Relaxed structures: Cs2MoCl4Br2

In Cs2MoCl4Br2, one Cs atom in 8 was replaced by K, Rb or Ba. All runs used one cell of 36 atoms, in which the atoms and the lattice relaxed.

Cs2MoCl4Br2 (I4/mmm), spin-polarized, relaxed in PBEsol:
{"group": "I4/mmm", "cell": {"a": 7.394, "c": 10.107}, "sites": [["Br", "4e", 0, 0, 0.2502], ["Cl", "8h", 0.2269, 0.2269, 0], ["Cs", "4d", 0, 0.5, 0.25], ["Mo", "2a", 0, 0, 0]]}

Cs2MoCl4Br2 (I4/mmm), spin-polarized, relaxed in r2SCAN+D3(BJ)-ATM:
{"group": "I4/mmm", "cell": {"a": 7.365, "c": 10.558}, "sites": [["Br", "4e", 0, 0, 0.2449], ["Cl", "8h", 0.2282, 0.2282, 0], ["Cs", "4d", 0, 0.5, 0.25], ["Mo", "2a", 0, 0, 0]]}

K substituting for Cs in Cs2MoCl4Br2 (I4/mmm), 1 in 8, spin-polarized, relaxed in r2SCAN:
{"group": "I-42m", "cell": {"a": 10.433, "c": 21.465}, "sites": [["Br", "8i", 0.2399, 0.2399, 0.4962], ["Br", "8i", 0.2493, 0.2493, 0.255], ["Cl", "16j", 0.0181, 0.2461, 0.3742], ["Cl", "16j", 0.0261, 0.2531, 0.8773], ["Cs", "2a", 0, 0, 0], ["Cs", "4c", 0, 0.5, 0], ["Cs", "4d", 0, 0.5, 0.25], ["Cs", "4e", 0, 0, 0.247], ["K", "2b", 0, 0, 0.5], ["Mo", "8i", 0.2453, 0.2453, 0.3757]]}

K substituting for Cs in Cs2MoCl4Br2 (I4/mmm), 1 in 8, spin-polarized, relaxed in PBEsol:
{"group": "I-42m", "cell": {"a": 10.384, "c": 20.22}, "sites": [["Br", "8i", 0.2432, 0.2432, 0.5011], ["Br", "8i", 0.2486, 0.2486, 0.251], ["Cl", "16j", 0.0178, 0.2454, 0.3754], ["Cl", "16j", 0.0253, 0.2533, 0.8768], ["Cs", "2a", 0, 0, 0], ["Cs", "4c", 0, 0.5, 0], ["Cs", "4d", 0, 0.5, 0.25], ["Cs", "4e", 0, 0, 0.2478], ["K", "2b", 0, 0, 0.5], ["Mo", "8i", 0.2457, 0.2457, 0.3762]]}

K substituting for Cs in Cs2MoCl4Br2 (I4/mmm), 1 in 8, spin-polarized, relaxed in r2SCAN+D3(BJ)-ATM:
{"group": "I-42m", "cell": {"a": 10.326, "c": 21.176}, "sites": [["Br", "8i", 0.2402, 0.2402, 0.4976], ["Br", "8i", 0.2491, 0.2491, 0.2535], ["Cl", "16j", 0.0161, 0.2461, 0.3743], ["Cl", "16j", 0.0238, 0.253, 0.8772], ["Cs", "2a", 0, 0, 0], ["Cs", "4c", 0, 0.5, 0], ["Cs", "4d", 0, 0.5, 0.25], ["Cs", "4e", 0, 0, 0.2472], ["K", "2b", 0, 0, 0.5], ["Mo", "8i", 0.2454, 0.2454, 0.3757]]}

Rb substituting for Cs in Cs2MoCl4Br2 (I4/mmm), 1 in 8, spin-polarized, relaxed in r2SCAN:
{"group": "I-42m", "cell": {"a": 10.47, "c": 21.418}, "sites": [["Br", "8i", 0.2448, 0.2448, 0.4963], ["Br", "8i", 0.2493, 0.2493, 0.2546], ["Cl", "16j", 0.0205, 0.2474, 0.3749], ["Cl", "16j", 0.0252, 0.252, 0.8763], ["Cs", "2a", 0, 0, 0], ["Cs", "4c", 0, 0.5, 0], ["Cs", "4d", 0, 0.5, 0.25], ["Cs", "4e", 0, 0, 0.2485], ["Mo", "8i", 0.2472, 0.2472, 0.3755], ["Rb", "2b", 0, 0, 0.5]]}

Rb substituting for Cs in Cs2MoCl4Br2 (I4/mmm), 1 in 8, spin-polarized, relaxed in PBEsol:
{"group": "I-42m", "cell": {"a": 10.416, "c": 20.193}, "sites": [["Br", "8i", 0.2464, 0.2464, 0.5009], ["Br", "8i", 0.249, 0.249, 0.2505], ["Cl", "16j", 0.0199, 0.2471, 0.3755], ["Cl", "16j", 0.0245, 0.252, 0.8761], ["Cs", "2a", 0, 0, 0], ["Cs", "4c", 0, 0.5, 0], ["Cs", "4d", 0, 0.5, 0.25], ["Cs", "4e", 0, 0, 0.2488], ["Mo", "8i", 0.2474, 0.2474, 0.3759], ["Rb", "2b", 0, 0, 0.5]]}

Rb substituting for Cs in Cs2MoCl4Br2 (I4/mmm), 1 in 8, spin-polarized, relaxed in r2SCAN+D3(BJ)-ATM:
{"group": "I-42m", "cell": {"a": 10.363, "c": 21.127}, "sites": [["Br", "8i", 0.245, 0.245, 0.4978], ["Br", "8i", 0.2492, 0.2492, 0.2531], ["Cl", "16j", 0.0184, 0.2473, 0.375], ["Cl", "16j", 0.023, 0.252, 0.8762], ["Cs", "2a", 0, 0, 0], ["Cs", "4c", 0, 0.5, 0], ["Cs", "4d", 0, 0.5, 0.25], ["Cs", "4e", 0, 0, 0.2485], ["Mo", "8i", 0.2473, 0.2473, 0.3755], ["Rb", "2b", 0, 0, 0.5]]}

Ba substituting for Cs in Cs2MoCl4Br2 (I4/mmm), 1 in 8, spin-polarized, relaxed in r2SCAN:
{"group": "I-42m", "cell": {"a": 10.422, "c": 21.191}, "sites": [["Ba", "2b", 0, 0, 0.5], ["Br", "8i", 0.2343, 0.2343, 0.4998], ["Br", "8i", 0.2468, 0.2468, 0.2552], ["Cl", "16j", 0.0121, 0.2374, 0.3773], ["Cl", "16j", 0.0286, 0.2584, 0.8792], ["Cs", "2a", 0, 0, 0], ["Cs", "4c", 0, 0.5, 0], ["Cs", "4d", 0, 0.5, 0.25], ["Cs", "4e", 0, 0, 0.2442], ["Mo", "8i", 0.2421, 0.2421, 0.377]]}

Ba substituting for Cs in Cs2MoCl4Br2 (I4/mmm), 1 in 8, spin-polarized, relaxed in PBEsol:
{"group": "I-42m", "cell": {"a": 10.347, "c": 20.187}, "sites": [["Ba", "2b", 0, 0, 0.5], ["Br", "8i", 0.2367, 0.2367, 0.5031], ["Br", "8i", 0.2453, 0.2453, 0.2517], ["Cl", "16j", 0.0112, 0.236, 0.3784], ["Cl", "16j", 0.0282, 0.2581, 0.8785], ["Cs", "2a", 0, 0, 0], ["Cs", "4c", 0, 0.5, 0], ["Cs", "4d", 0, 0.5, 0.25], ["Cs", "4e", 0, 0, 0.2444], ["Mo", "8i", 0.2417, 0.2417, 0.377]]}

Ba substituting for Cs in Cs2MoCl4Br2 (I4/mmm), 1 in 8, spin-polarized, relaxed in r2SCAN+D3(BJ)-ATM:
{"group": "I-42m", "cell": {"a": 10.316, "c": 20.939}, "sites": [["Ba", "2b", 0, 0, 0.5], ["Br", "8i", 0.2361, 0.2361, 0.5007], ["Br", "8i", 0.2474, 0.2474, 0.2536], ["Cl", "16j", 0.0111, 0.2383, 0.3772], ["Cl", "16j", 0.0252, 0.2573, 0.8787], ["Cs", "2a", 0, 0, 0], ["Cs", "4c", 0, 0.5, 0], ["Cs", "4d", 0, 0.5, 0.25], ["Cs", "4e", 0, 0, 0.2445], ["Mo", "8i", 0.2434, 0.2434, 0.3766]]}
